Relaxed structures from a DFT study of CH3CCH adsorbed on Sc/Si-terminated ScSi(010) (axes c < a < b)

They can include metastable forms and reference structures, such as a clean host or a free molecule. Learned potentials proposed many of the starting structures, and made any amorphous part.

A slab (C3H4Sc32Si32), relaxed in rev-vdW-DF2 with the first 32 atoms held:
71
Lattice="10.8048 0 0 -0.896 10.7675 0 0 0 25" pbc="T T F"
Sc 0.619 0.673 6
Sc 6.022 0.673 6
Sc 3.096 3.365 6
Sc 8.499 3.365 6
Sc 0.171 6.057 6
Sc 5.574 6.057 6
Sc 2.648 8.749 6
Sc 8.051 8.749 6
Si 3.321 0.673 6.562
Si 8.723 0.673 6.562
Si 0.395 3.365 6.562
Si 5.798 3.365 6.562
Si 2.873 6.057 6.562
Si 8.275 6.057 6.562
Si -0.053 8.749 6.562
Si 5.35 8.749 6.562
Si 4.559 2.019 8.182
Si 9.961 2.019 8.182
Si 1.634 4.711 8.182
Si 7.036 4.711 8.182
Si 4.111 7.403 8.182
Si 9.514 7.403 8.182
Si 1.186 10.095 8.182
Si 6.588 10.095 8.182
Sc 1.858 2.019 8.744
Sc 7.26 2.019 8.744
Sc 4.335 4.711 8.744
Sc 9.738 4.711 8.744
Sc 1.41 7.403 8.744
Sc 6.812 7.403 8.744
Sc 3.887 10.095 8.744
Sc 9.289 10.095 8.744
Sc 4.556 2.001 10.928
Sc 9.966 2.034 10.926
Sc 1.616 4.706 10.928
Sc 1.201 10.1 10.926
Sc 7.016 4.716 10.964
Sc 4.118 7.383 10.964
Sc 9.505 7.42 10.963
Sc 6.606 10.087 10.963
Si 4.301 4.674 11.439
Si 9.316 10.124 11.442
Si 1.858 2.019 11.499
Si 7.26 2.018 11.498
Si 9.728 4.716 11.515
Si 1.409 7.403 11.498
Si 6.812 7.402 11.534
Si 3.893 10.085 11.515
Si 0.621 0.675 13.132
Si 3.093 3.361 13.137
Si 6.026 0.676 13.165
Si 8.495 3.355 13.163
Si 5.543 6.024 13.211
Si 0.174 6.061 13.165
Si 2.639 8.744 13.163
Si 8.07 8.77 13.253
Sc 3.317 0.673 13.577
Sc 8.737 0.666 13.564
Sc 0.395 3.362 13.577
Sc 5.786 3.365 13.568
Sc 2.873 6.045 13.568
Sc 8.24 6.081 13.639
Sc 5.376 8.716 13.638
Sc -0.061 8.762 13.564
C 6.316 6.863 14.773
C 7.294 7.924 14.819
H 5.93 6.446 15.716
H 8.502 9.232 16.082
C 7.753 8.427 16.181
H 8.209 7.62 16.786
H 6.912 8.827 16.781

A slab (C3H4Sc32Si32), relaxed in rev-vdW-DF2 with the first 32 atoms held:
71
Lattice="10.8048 0 0 -0.896 10.7675 0 0 0 25" pbc="T T F"
Sc 0.619 0.673 6
Sc 6.022 0.673 6
Sc 3.096 3.365 6
Sc 8.499 3.365 6
Sc 0.171 6.057 6
Sc 5.574 6.057 6
Sc 2.648 8.749 6
Sc 8.051 8.749 6
Si 3.321 0.673 6.562
Si 8.723 0.673 6.562
Si 0.395 3.365 6.562
Si 5.798 3.365 6.562
Si 2.873 6.057 6.562
Si 8.275 6.057 6.562
Si -0.053 8.749 6.562
Si 5.35 8.749 6.562
Si 4.559 2.019 8.182
Si 9.961 2.019 8.182
Si 1.634 4.711 8.182
Si 7.036 4.711 8.182
Si 4.111 7.403 8.182
Si 9.514 7.403 8.182
Si 1.186 10.095 8.182
Si 6.588 10.095 8.182
Sc 1.858 2.019 8.744
Sc 7.26 2.019 8.744
Sc 4.335 4.711 8.744
Sc 9.738 4.711 8.744
Sc 1.41 7.403 8.744
Sc 6.812 7.403 8.744
Sc 3.887 10.095 8.744
Sc 9.289 10.095 8.744
Sc 9.97 2.017 10.942
Sc 1.606 4.707 10.945
Sc 7.042 4.706 10.94
Sc 4.088 7.429 10.91
Sc 1.2 10.084 10.948
Sc 6.595 10.13 10.942
Sc 4.579 2.004 10.957
Sc 9.545 7.399 10.953
Si 4.284 4.67 11.416
Si 1.873 2.015 11.501
Si 7.264 2.028 11.515
Si 9.736 4.714 11.525
Si 1.418 7.392 11.526
Si 6.87 7.477 11.454
Si 3.902 10.103 11.515
Si 9.303 10.09 11.497
Si 5.516 6.106 12.791
Si 8.524 3.338 13.131
Si 0.636 0.665 13.165
Si 6.034 0.7 13.196
Si 3.104 3.352 13.154
Si 0.175 6.051 13.204
Si 2.662 8.746 13.178
Si 8.065 8.74 13.176
Sc 3.337 0.675 13.594
Sc 8.745 0.661 13.583
Sc 0.412 3.356 13.586
Sc 2.972 6.038 13.602
Sc -0.049 8.747 13.598
Sc 5.362 8.724 13.586
Sc 5.838 3.548 13.662
Sc 8.156 5.986 13.705
C 5.28 5.792 14.666
C 6.507 5.421 15.235
H 4.37 5.917 15.337
C 6.571 5.077 16.707
H 7.24 4.221 16.9
H 5.578 4.843 17.141
H 6.985 5.919 17.29

A slab (C3H4Sc32Si32), relaxed in rev-vdW-DF2 with the first 32 atoms held:
71
Lattice="10.8048 0 0 -0.896 10.7675 0 0 0 25" pbc="T T F"
Sc 0.619 0.673 6
Sc 6.022 0.673 6
Sc 3.096 3.365 6
Sc 8.499 3.365 6
Sc 0.171 6.057 6
Sc 5.574 6.057 6
Sc 2.648 8.749 6
Sc 8.051 8.749 6
Si 3.321 0.673 6.562
Si 8.723 0.673 6.562
Si 0.395 3.365 6.562
Si 5.798 3.365 6.562
Si 2.873 6.057 6.562
Si 8.275 6.057 6.562
Si -0.053 8.749 6.562
Si 5.35 8.749 6.562
Si 4.559 2.019 8.182
Si 9.961 2.019 8.182
Si 1.634 4.711 8.182
Si 7.036 4.711 8.182
Si 4.111 7.403 8.182
Si 9.514 7.403 8.182
Si 1.186 10.095 8.182
Si 6.588 10.095 8.182
Sc 1.858 2.019 8.744
Sc 7.26 2.019 8.744
Sc 4.335 4.711 8.744
Sc 9.738 4.711 8.744
Sc 1.41 7.403 8.744
Sc 6.812 7.403 8.744
Sc 3.887 10.095 8.744
Sc 9.289 10.095 8.744
Sc 4.559 2.019 10.933
Sc 9.96 2.017 10.93
Sc 1.636 4.708 10.917
Sc 7.032 4.706 10.926
Sc 4.113 7.404 10.93
Sc 1.191 10.099 10.926
Sc 6.586 10.097 10.92
Sc 9.515 7.401 10.967
Si 1.858 2.019 11.481
Si 7.259 2.018 11.48
Si 4.335 4.71 11.481
Si 9.736 4.727 11.536
Si 1.393 7.403 11.536
Si 6.828 7.4 11.538
Si 3.888 10.096 11.48
Si 9.294 10.079 11.538
Si 0.627 0.701 13.144
Si 6.026 0.669 13.142
Si 8.489 3.341 13.141
Si 3.091 3.37 13.141
Si 5.546 6.047 13.144
Si 2.671 8.76 13.141
Si 0.119 6.105 13.334
Si 8.087 8.715 13.316
Sc 3.321 0.674 13.562
Sc 8.721 0.671 13.57
Sc 0.397 3.379 13.562
Sc 5.796 3.364 13.562
Sc 8.251 6.032 13.611
Sc 2.859 6.054 13.562
Sc -0.03 8.775 13.611
Sc 5.352 8.751 13.57
C 8.98 7.893 14.816
C 10.043 6.916 14.86
H 8.581 8.261 15.773
H 0.541 5.72 16.133
C -0.27 6.465 16.229
H 9.727 6.002 16.825
H 0.122 7.309 16.825

A slab (C3H4Sc32Si32), relaxed in rev-vdW-DF2 with the first 32 atoms held:
71
Lattice="10.8048 0 0 -0.896 10.7675 0 0 0 25" pbc="T T F"
Sc 0.619 0.673 6
Sc 6.022 0.673 6
Sc 3.096 3.365 6
Sc 8.499 3.365 6
Sc 0.171 6.057 6
Sc 5.574 6.057 6
Sc 2.648 8.749 6
Sc 8.051 8.749 6
Si 3.321 0.673 6.562
Si 8.723 0.673 6.562
Si 0.395 3.365 6.562
Si 5.798 3.365 6.562
Si 2.873 6.057 6.562
Si 8.275 6.057 6.562
Si -0.053 8.749 6.562
Si 5.35 8.749 6.562
Si 4.559 2.019 8.182
Si 9.961 2.019 8.182
Si 1.634 4.711 8.182
Si 7.036 4.711 8.182
Si 4.111 7.403 8.182
Si 9.514 7.403 8.182
Si 1.186 10.095 8.182
Si 6.588 10.095 8.182
Sc 1.858 2.019 8.744
Sc 7.26 2.019 8.744
Sc 4.335 4.711 8.744
Sc 9.738 4.711 8.744
Sc 1.41 7.403 8.744
Sc 6.812 7.403 8.744
Sc 3.887 10.095 8.744
Sc 9.289 10.095 8.744
Sc 4.545 2.029 10.948
Sc 9.955 1.983 10.942
Sc 1.657 4.685 10.91
Sc 4.14 7.406 10.945
Sc 9.508 7.407 10.939
Sc 6.58 10.097 10.942
Sc 7.005 4.715 10.952
Sc 1.166 10.109 10.958
Si 1.461 7.444 11.416
Si 1.843 2.01 11.516
Si 7.247 2.023 11.497
Si 9.68 4.636 11.453
Si 4.327 4.721 11.526
Si 6.813 7.399 11.525
Si 3.872 10.098 11.501
Si 9.286 10.085 11.515
Si 0.23 6.008 12.79
Si 8.026 8.775 13.132
Si 0.607 0.646 13.196
Si 6.005 0.68 13.165
Si 3.083 3.367 13.178
Si 8.484 3.373 13.176
Si 5.57 6.062 13.204
Si 2.641 8.761 13.154
Sc 3.304 0.67 13.594
Sc 8.701 0.684 13.583
Sc 0.383 3.39 13.586
Sc 5.794 3.366 13.598
Sc 2.773 6.075 13.602
Sc 5.333 8.757 13.586
Sc 8.393 6.126 13.705
Sc -0.093 8.565 13.662
C 0.466 6.319 14.665
C 10.043 6.688 15.235
H 1.377 6.196 15.336
C 9.978 7.024 16.708
H 9.294 7.865 16.909
H 0.164 7.274 17.14
H 9.583 6.169 17.288

A slab (C3H4Sc32Si32), relaxed in rev-vdW-DF2 with the first 32 atoms held:
71
Lattice="10.8048 0 0 -0.896 10.7675 0 0 0 25" pbc="T T F"
Sc 0.619 0.673 6
Sc 6.022 0.673 6
Sc 3.096 3.365 6
Sc 8.499 3.365 6
Sc 0.171 6.057 6
Sc 5.574 6.057 6
Sc 2.648 8.749 6
Sc 8.051 8.749 6
Si 3.321 0.673 6.562
Si 8.723 0.673 6.562
Si 0.395 3.365 6.562
Si 5.798 3.365 6.562
Si 2.873 6.057 6.562
Si 8.275 6.057 6.562
Si -0.053 8.749 6.562
Si 5.35 8.749 6.562
Si 4.559 2.019 8.182
Si 9.961 2.019 8.182
Si 1.634 4.711 8.182
Si 7.036 4.711 8.182
Si 4.111 7.403 8.182
Si 9.514 7.403 8.182
Si 1.186 10.095 8.182
Si 6.588 10.095 8.182
Sc 1.858 2.019 8.744
Sc 7.26 2.019 8.744
Sc 4.335 4.711 8.744
Sc 9.738 4.711 8.744
Sc 1.41 7.403 8.744
Sc 6.812 7.403 8.744
Sc 3.887 10.095 8.744
Sc 9.289 10.095 8.744
Sc 9.948 2.036 10.922
Sc 1.631 4.71 10.932
Sc 7.035 4.71 10.937
Sc 4.129 7.391 10.922
Sc 6.588 10.092 10.932
Sc 4.547 2.006 10.955
Sc 9.529 7.42 10.958
Sc 1.188 10.096 10.951
Si 1.85 2.027 11.501
Si 7.241 2.015 11.501
Si 4.332 4.691 11.501
Si 9.737 4.732 11.504
Si 1.418 7.399 11.495
Si 6.833 7.404 11.504
Si 3.896 10.088 11.501
Si 9.286 10.102 11.495
Si 0.555 0.722 13.075
Si 2.702 8.689 13.075
Si 5.992 0.663 13.153
Si 3.089 3.335 13.153
Si 8.483 3.377 13.159
Si 5.587 6.042 13.159
Si 0.18 6.094 13.173
Si 8.088 8.76 13.173
Sc 8.698 0.687 13.566
Sc 5.783 3.349 13.605
Sc 0.378 3.39 13.58
Sc 2.889 6.033 13.566
Sc 8.283 6.066 13.592
Sc 5.376 8.734 13.579
Sc 0.091 8.905 13.755
Sc 3.162 0.501 13.903
C 1.183 10.094 15.509
C 2.923 0.243 16.007
H 0.537 8.062 16.017
H 10.016 9.267 16.002
C 0.293 9.128 16.254
H 3.062 0.397 17.089
H 0.362 9.219 17.349
